Computed properties of BaCa2I6 (R-3m)

BaCa2I6 was derived from BaPb2I6 (R-3m; itself a constructed crystal) by replacing Pb by Ca.

We optimised the atoms and lattice with plane-wave r2SCAN+rVV10, keeping the symmetry. We then ran the hybrid HSE06 on the result. For comparison we relaxed it with rVV10.

Computing times, on virtual CPUs of a shared AMD EPYC server
Method | k-points | One run
r2SCAN+rVV10 | 6×6×6 | 1.8 min on 2 CPUs
rVV10 | 6×6×6 | 63 s on 1 CPU
r2SCAN | 6×6×6 | 55 s on 1 CPU
HSE06 | 3×3×3 | 52 s on 2 CPUs
HISS | 3×3×3 | 61 s on 2 CPUs
One run is the wall time to compute the 9-atom cell from scratch, at fixed geometry with those k-points, plus any analysis of its bands, orbitals and charges, which differs between methods.

Spin-orbit coupling is left out of the properties listed below, though the crystal holds I. The formation energy's elemental references include the I2 molecule.

The crystal is trigonal (R-3m). Its primitive cell in extended XYZ format, in Å:
9
Lattice="-4.6477 0 0 2.3239 -4.0251 0 2.3239 1.3417 21.006" pbc="T T T"
I 0 0 5.441
I 0 -2.683 15.565
I 0 0 12.194
I 0 -2.683 8.812
I 0 0 18.939
I 0 -2.683 2.067
Ba 0 0 0
Ca -2.324 -1.342 7.126
Ca 2.324 -1.342 13.88

Ba has 6 I at 3.39 Å; Ca has 6 I at 3.17 Å.

Property | Method and value
Band gap (eV) | r2SCAN+rVV10 gives 3.36, HSE06 gives 3.91, rVV10 gives 2.76
Formation energy (eV/atom) | r2SCAN+rVV10 gives −2.140, rVV10 gives −2.004
Volume per atom (Å³) | r2SCAN+rVV10 gives 43.66, rVV10 gives 43.34
Bulk modulus (GPa) | rVV10 gives 15
Harmonic-mean electron mass (m_e) | r2SCAN+rVV10 gives 0.894, rVV10 gives 0.913
Harmonic-mean hole mass (m_e) | r2SCAN+rVV10 gives 0.87, rVV10 gives 0.70

In r2SCAN+rVV10 the gap is indirect; the valence edge is mainly I p; the conduction edge is mainly Ba d.

At 0 K, r2SCAN+rVV10 finds no imaginary vibration at the zone centre.